Relaxed surfaces of SSe3Zn4 (P-43m)

Miller indices refer to the conventional cell with roughly a = 5.6 Å. A slab's termination, or an adsorbate's site, needn't be the most stable one. Unless it was free, the lattice is the bulk crystal's, which may come from another functional.

A (110) slab (3 S, 9 Se and 12 Zn atoms), relaxed in r2SCAN with the first 8 atoms held:
24
Lattice="5.5971 0 0 0 7.9154 0 0 0 23.8861" pbc="T T F"
Se 0 0 10.928
Zn 4.234 2.031 10.928
S 0 3.958 10.928
Zn 4.234 5.885 10.928
Se 2.799 1.979 12.907
Zn 1.363 3.958 12.855
Se 2.799 5.937 12.907
Zn 1.363 0 12.958
Se 0.11 3.958 6.791
S 0.06 0 6.937
Zn 4.601 1.946 7.413
Zn 4.601 5.969 7.413
Zn 1.358 0 8.857
Zn 1.295 3.958 8.92
Se 2.774 1.995 8.957
Se 2.774 5.92 8.957
S 5.558 0 14.848
Se 5.565 3.958 14.866
Zn 4.18 1.923 14.976
Zn 4.18 5.993 14.976
Zn 1.685 0 16.342
Zn 1.816 3.958 16.384
Se 2.877 1.938 17.03
Se 2.877 5.978 17.03

A (210) slab (10 S, 30 Se and 40 Zn atoms), relaxed in r2SCAN:
80
Lattice="11.1941 0 0 0 12.5154 0 0 0 26.4554" pbc="T T F"
Se 2.805 6.145 6.707
S 11.009 12.352 6.889
Zn 10.308 1.603 7.928
Zn 1.855 7.861 7.888
Se 0.104 3.763 8.04
Se 5.809 3.895 7.995
Se 2.886 10.006 8.015
Se 8.516 10.011 7.969
Zn 4.064 2.545 8.428
Zn 4.134 5.671 8.541
Zn 1.176 11.628 8.459
Zn 6.854 8.621 8.616
Zn 10.205 5.456 9.218
Zn 7.427 11.692 9.269
S 0.017 7.516 9.421
Se 2.628 1.153 9.5
Se 8.376 1.329 9.471
S 5.391 7.454 9.683
Zn 3.99 9.43 10.039
Zn 9.846 9.354 10.013
Zn 1.251 3.154 10.098
Zn 6.847 3.171 10.079
Se 2.807 4.99 10.66
Se 8.344 5.035 10.697
Se 5.555 11.261 10.721
Se 11.189 11.27 10.699
Zn 1.372 6.885 11.26
Zn 4.175 0.713 11.359
Zn 9.81 0.668 11.365
Zn 6.918 6.902 11.424
S 5.545 2.524 11.941
Se 8.377 8.783 11.941
S 11.145 2.516 11.976
Se 2.722 8.778 12.012
Zn 4.166 4.34 12.568
Zn 9.771 4.322 12.586
Zn 1.272 10.631 12.665
Zn 6.913 10.612 12.68
Se 8.357 0.004 13.229
Se 11.142 6.274 13.155
Se 2.76 12.512 13.226
Se 5.545 6.242 13.3
Zn 1.316 1.903 13.775
Zn 6.869 1.884 13.791
Zn 4.174 8.193 13.87
Zn 9.763 8.176 13.888
Se 8.319 3.738 14.444
Se 2.78 3.733 14.514
S 5.548 9.999 14.479
S 11.142 9.991 14.514
Zn 1.32 5.613 15.032
Zn 4.213 11.847 15.09
Zn 9.772 11.803 15.096
Zn 6.969 5.631 15.196
Se 11.152 1.254 15.734
Se 5.592 1.245 15.756
Se 2.747 7.48 15.759
Se 8.404 7.525 15.796
Zn 9.587 3.085 16.416
Zn 4.249 3.161 16.443
Zn 1.25 9.344 16.376
Zn 6.848 9.362 16.357
S 10.988 5.062 16.773
S 5.614 5 17.034
Se 2.779 11.187 16.984
Se 8.225 11.362 16.955
Zn 1.83 0.824 17.187
Zn 4.608 7.059 17.237
Zn 1.257 3.894 17.839
Zn 9.731 6.845 17.915
Zn 6.773 0.887 17.996
Zn 9.661 9.97 18.028
Se 8.483 2.509 18.441
Se 5.701 8.753 18.416
Se 2.919 2.505 18.486
Se 0.212 8.621 18.461
Zn 4.711 10.913 18.527
Zn 7.452 4.655 18.568
S 5.412 0.163 19.566
Se 8.402 6.371 19.748

A (100) slab (3 S, 9 Se and 12 Zn atoms), relaxed in r2SCAN with the first 12 atoms held:
24
Lattice="5.5971 0 0 0 5.5971 0 0 0 30.7312" pbc="T T F"
Zn 4.234 1.363 12.567
Zn 1.363 4.234 12.567
S 0 0 13.93
Se 2.799 2.799 13.93
Zn 1.363 1.363 15.292
Zn 4.234 4.234 15.292
Se 2.799 0 16.728
Se 0 2.799 16.728
Zn 4.234 1.363 18.164
Zn 1.363 4.234 18.164
S 0 0 19.527
Se 2.799 2.799 19.527
Zn 1.368 4.229 8.11
Se 2.951 2.646 8.178
S 5.469 0.129 8.365
Zn 1.386 1.4 9.678
Zn 4.197 4.211 9.678
Se 0.001 2.808 11.133
Se 2.789 5.596 11.133
Zn 1.356 1.354 20.908
Zn 4.243 4.241 20.908
Se 0.182 2.973 22.393
Se 2.624 5.415 22.393
Zn 4.153 1.444 22.567

A (331) slab (8 S, 24 Se and 32 Zn atoms), relaxed in r2SCAN with the first 32 atoms held:
64
Lattice="7.9154 0 0 3.9577 17.2513 0 0 0 23.3082" pbc="T T F"
Zn 7.915 11.78 9.538
Zn 2.031 3.214 9.605
Zn 5.885 3.214 9.605
Zn 3.958 11.756 9.639
S 3.958 4.54 9.918
Se 7.915 4.54 9.918
Se 5.937 13.165 9.918
Se 9.894 13.165 9.918
Zn 7.915 17.228 10.822
Zn 2.031 8.661 10.889
Zn 5.885 8.661 10.889
Zn 3.958 17.204 10.923
Se 1.979 1.362 11.202
Se 5.937 1.362 11.202
S 3.958 9.988 11.202
Se 7.915 9.988 11.202
Zn 3.958 5.424 12.106
Zn 7.915 5.4 12.207
Zn 5.885 14.109 12.173
Zn 9.946 14.109 12.173
Se 1.979 6.81 12.486
Se 5.937 6.81 12.486
S 3.958 15.435 12.486
Se 7.915 15.435 12.486
Zn 3.958 10.872 13.39
Zn 1.927 2.306 13.457
Zn 5.988 2.306 13.457
Zn 7.915 10.848 13.491
Se 3.958 3.632 13.77
S 7.915 3.632 13.77
Se 5.937 12.257 13.77
Se 9.894 12.257 13.77
Se 2.023 2.53 7.201
Se 5.893 2.53 7.201
Se 3.958 11.195 7.198
S 7.915 11.083 7.286
Zn 5.962 10.005 7.512
Zn 9.868 10.005 7.512
Zn 3.958 1.243 7.575
Zn 7.915 1.393 7.553
Se 2.008 7.775 8.429
Se 5.907 7.775 8.429
Se 3.958 16.398 8.438
S 7.915 16.385 8.496
Zn 5.986 15.213 8.813
Zn 9.845 15.213 8.813
Zn 3.958 6.49 8.871
Zn 7.915 6.613 8.881
Zn 3.958 16.509 14.865
Zn 7.915 16.566 14.934
Zn 1.939 7.952 14.955
Zn 5.976 7.952 14.955
S 7.915 9.159 14.994
Se 1.956 0.611 15.133
Se 5.96 0.611 15.133
Se 3.958 9.241 15.129
Zn 7.915 5.065 15.579
Zn 3.958 5.177 15.64
Zn 5.967 13.793 15.653
Zn 9.863 13.793 15.653
S 7.915 14.681 16.312
Se 1.943 6.037 16.484
Se 5.972 6.037 16.484
Se 3.958 14.674 16.5

A (110) slab (6 S, 18 Se and 24 Zn atoms), relaxed in r2SCAN:
48
Lattice="7.9154 0 0 0 11.1941 0 0 0 25.9167" pbc="T T F"
Se 2.026 8.376 6.83
Se 5.89 8.376 6.83
Zn 0 9.332 7.494
Zn 3.958 9.478 7.575
Se 0 5.518 8.774
Zn 2.019 6.854 8.795
Zn 5.897 6.854 8.795
S 3.958 5.619 8.895
Se 0 0.097 8.959
S 3.958 0.071 9.06
Zn 2.034 1.2 9.533
Zn 5.882 1.2 9.533
Zn 3.958 4.451 10.813
Zn 0 4.476 10.891
Se 1.953 8.442 10.867
Se 5.963 8.442 10.867
Se 1.978 2.966 11.065
Se 5.938 2.966 11.065
Zn 3.958 9.785 11.071
Zn 0 9.873 11.118
S 0 5.702 12.937
Se 3.958 5.7 12.943
Zn 1.921 7.079 12.873
Zn 5.994 7.079 12.873
S 0 0.105 12.98
Se 3.958 0.103 12.974
Zn 1.921 1.482 13.044
Zn 5.994 1.482 13.044
Zn 3.958 4.188 14.846
Zn 0 4.276 14.798
Se 1.978 8.563 14.852
Se 5.938 8.563 14.852
Se 1.953 2.845 15.05
Se 5.963 2.845 15.05
Zn 0 10.073 15.026
Zn 3.958 10.048 15.104
Zn 2.034 6.797 16.383
Zn 5.882 6.797 16.383
S 3.958 5.668 16.856
S 3.958 0.022 17.022
Se 0 5.694 16.958
Zn 2.019 1.257 17.121
Zn 5.897 1.257 17.121
Se 0 11.115 17.143
Zn 3.958 3.881 18.341
Zn 0 3.735 18.423
Se 2.026 2.779 19.087
Se 5.89 2.779 19.087
